Relaxed surfaces of NaZnSnBi (P212121)

Miller indices refer to the conventional cell with roughly a = 6.5 Å, b = 11.0 Å, c = 6.3 Å. A slab's termination, or an adsorbate's site, needn't be the most stable one. Unless it was free, the lattice is the bulk crystal's, which may come from another functional.

A (110) slab (8 Bi, 8 Na, 8 Sn and 8 Zn atoms), relaxed in r2SCAN with the first 12 atoms held:
32
Lattice="6.3041 0 0 0 12.7344 0 0 0 24.5321" pbc="T T F"
Zn 4.871 3.299 10.911
Bi 2.721 5.081 11.045
Zn 4.585 9.715 10.993
Sn 2.665 11.53 11.125
Na 0.274 7.244 11.156
Na 6.03 0.25 11.529
Na 2.878 1.975 13.003
Sn 5.817 3.429 13.407
Na 3.426 7.715 13.376
Zn 1.433 5.245 13.539
Bi 5.873 9.879 13.487
Zn 1.719 11.66 13.621
Sn 5.717 12.687 7.541
Bi 5.747 6.416 7.635
Na 3.463 4.14 7.989
Na 3.429 10.609 8.009
Zn 1.16 1.743 8.356
Zn 1.445 8.057 8.429
Sn 0.457 4.156 9.233
Bi 0.442 10.498 9.319
Bi 3.641 1.13 9.523
Sn 3.751 7.518 9.627
Sn 0.599 7.441 14.905
Bi 0.489 1.095 15.009
Bi 3.594 4.461 15.213
Sn 3.609 10.804 15.299
Zn 4.597 6.903 16.103
Zn 4.312 0.482 16.176
Na 0.277 4.351 16.523
Na 0.311 10.82 16.543
Bi 2.595 8.543 16.897
Sn 2.565 2.273 16.992

A (031) slab (16 Bi, 16 Na, 16 Sn and 16 Zn atoms), relaxed in r2SCAN with the first 26 atoms held:
64
Lattice="6.5064 0 0 0 21.852 0 0 0 27.0806" pbc="T T F"
Bi 3.902 21.533 11.29
Zn 4.832 8.177 11.386
Na 3.806 14.101 11.35
Na 2.701 2.702 11.625
Bi 2.605 9.86 11.722
Bi 5.858 3.85 12.201
Na 5.954 11.008 12.298
Zn 1.579 5.532 12.536
Bi 0.649 14.029 12.633
Na 0.552 21.46 12.572
Zn 1.674 16.623 12.822
Sn 0.538 7.941 12.867
Sn 5.969 18.025 13.354
Sn 2.716 12.081 13.726
Sn 3.791 0.312 14.214
Zn 4.927 13.482 14.259
Bi 3.902 16.077 14.448
Zn 4.832 2.721 14.544
Na 3.806 8.645 14.508
Na 2.701 19.098 14.783
Bi 2.605 4.404 14.88
Bi 5.858 20.246 15.359
Na 5.954 5.552 15.456
Zn 1.579 0.076 15.694
Na 0.552 16.004 15.73
Bi 0.649 8.573 15.791
Sn 1.259 2.247 7.732
Bi 3.039 4.729 8.294
Na 3.922 19.825 8.345
Bi 2.741 15.376 8.46
Na 2.705 8.02 8.599
Sn 3.901 11.037 8.578
Zn 4.792 13.557 8.704
Zn 3.756 2.039 8.801
Bi 5.942 8.981 8.897
Na 6.366 5.307 9.132
Zn 1.381 10.823 9.335
Bi 0.756 19.509 9.289
Na 6.085 16.434 9.437
Zn 1.778 0.233 9.556
Sn 0.783 13.392 9.67
Sn 5.973 1.684 10.173
Sn 2.803 17.583 10.561
Sn 3.725 5.726 11.048
Zn 5.118 18.979 11.047
Sn 0.472 2.527 16.032
Zn 1.865 11.127 16.033
Sn 6.056 12.523 16.52
Sn 2.72 6.569 16.908
Sn 4.036 16.713 17.411
Zn 5.032 8.021 17.524
Na 2.832 13.672 17.643
Zn 4.634 19.283 17.745
Bi 4.009 10.597 17.792
Na 3.113 2.946 17.949
Bi 2.689 21.125 18.184
Zn 0.503 6.215 18.279
Zn 1.539 16.548 18.377
Na 5.958 0.233 18.481
Sn 0.648 19.068 18.503
Bi 5.994 14.729 18.62
Na 0.669 10.281 18.736
Bi 6.293 3.525 18.787
Sn 4.512 6.007 19.348

A (130) slab (16 Bi, 16 Na, 16 Sn and 16 Zn atoms), relaxed in r2SCAN with the first 32 atoms held:
64
Lattice="6.3041 0 0 0 22.3793 0 0 0 26.2929" pbc="T T F"
Zn 1.433 5.794 10.593
Zn 1.719 17.067 10.639
Sn 0.487 8.292 10.66
Na 0.274 12.01 10.712
Bi 0.432 19.564 10.74
Na 6.03 0.464 11.348
Sn 5.817 4.156 11.385
Bi 5.873 15.457 11.414
Bi 2.721 10.08 11.697
Sn 2.665 21.382 11.725
Na 2.878 2.694 11.762
Bi 3.584 5.973 12.37
Na 3.426 13.527 12.399
Zn 4.871 8.471 12.471
Sn 3.639 17.245 12.451
Zn 4.585 19.743 12.518
Zn 1.719 0.362 13.822
Zn 1.433 11.469 13.775
Sn 0.487 13.967 13.842
Bi 0.432 2.86 13.923
Na 0.274 17.685 13.894
Na 6.03 6.139 14.53
Sn 5.817 9.831 14.568
Bi 5.873 21.132 14.596
Sn 2.665 4.677 14.908
Na 2.878 8.369 14.945
Bi 2.721 15.755 14.879
Sn 3.639 0.54 15.633
Bi 3.584 11.648 15.553
Na 3.426 19.202 15.581
Zn 4.585 3.038 15.7
Zn 4.871 14.145 15.654
Bi 0.475 13.876 7.392
Zn 1.444 11.4 7.91
Bi 2.309 4.827 8.023
Bi 5.793 9.454 8.107
Sn 5.692 20.509 8.076
Na 5.558 5.916 8.326
Na 5.769 16.959 8.339
Zn 1.113 0.077 8.42
Na 2.738 8.265 8.504
Na 2.738 19.422 8.547
Zn 4.182 3.053 8.641
Sn 2.514 15.413 8.762
Sn 0.433 2.698 8.857
Bi 3.711 0.237 9.146
Sn 3.768 11.446 9.205
Zn 4.699 14.009 9.176
Bi 0.559 8.596 17.147
Zn 1.547 17.203 17.116
Sn 0.615 19.766 17.088
Sn 3.585 6.135 17.436
Sn 5.666 15.799 17.531
Zn 1.03 5.78 17.652
Na 5.89 11.79 17.746
Na 5.89 0.568 17.789
Zn 4.265 8.756 17.873
Na 2.406 2.917 17.967
Na 2.617 14.253 17.953
Sn 2.54 10.704 18.217
Bi 2.641 21.758 18.186
Bi 5.461 4.005 18.27
Zn 4.596 19.812 18.383
Bi 3.627 17.336 18.901

A (120) slab (12 Bi, 12 Na, 12 Sn and 12 Zn atoms), relaxed in r2SCAN with the first 18 atoms held:
48
Lattice="6.3041 0 0 0 17.0049 0 0 0 27.5766" pbc="T T F"
Zn 1.719 3.57 11.598
Zn 4.871 11.788 11.79
Bi 5.873 1.844 12.058
Bi 0.432 6.005 12.165
Na 3.426 16.769 12.665
Sn 3.639 3.406 13.411
Na 6.03 9.112 13.376
Sn 2.665 7.606 13.473
Zn 1.433 14.49 13.632
Zn 4.585 5.848 13.945
Sn 5.817 12.732 14.104
Na 2.878 11.226 14.201
Sn 0.487 16.931 14.165
Na 0.274 3.569 14.912
Bi 3.584 14.333 15.411
Bi 2.721 1.489 15.519
Zn 1.719 8.549 15.787
Zn 4.871 16.767 15.978
Bi 5.832 13.67 7.7
Bi 0.496 1.104 7.792
Zn 1.465 15.578 7.936
Na 3.468 11.72 8.712
Sn 3.798 15.378 9.142
Na 5.807 3.925 9.29
Sn 2.527 2.32 9.436
Zn 4.731 0.888 9.589
Sn 5.746 7.433 9.731
Zn 1.156 9.474 9.832
Na 2.801 6.22 10.047
Sn 0.486 12.051 9.966
Na 0.204 15.55 10.837
Bi 3.671 9.256 11.138
Bi 2.77 13.579 11.331
Bi 5.922 6.759 16.246
Bi 0.519 11.082 16.439
Na 3.356 4.788 16.74
Na 5.953 14.118 17.53
Sn 3.638 8.287 17.611
Zn 4.308 10.864 17.744
Sn 2.594 12.904 17.846
Zn 1.579 2.445 17.987
Sn 5.68 1.013 18.141
Na 2.655 16.412 18.287
Sn 0.646 4.96 18.435
Na 0.316 8.618 18.865
Zn 4.617 4.76 19.64
Bi 3.648 2.228 19.785
Bi 2.68 6.667 19.876
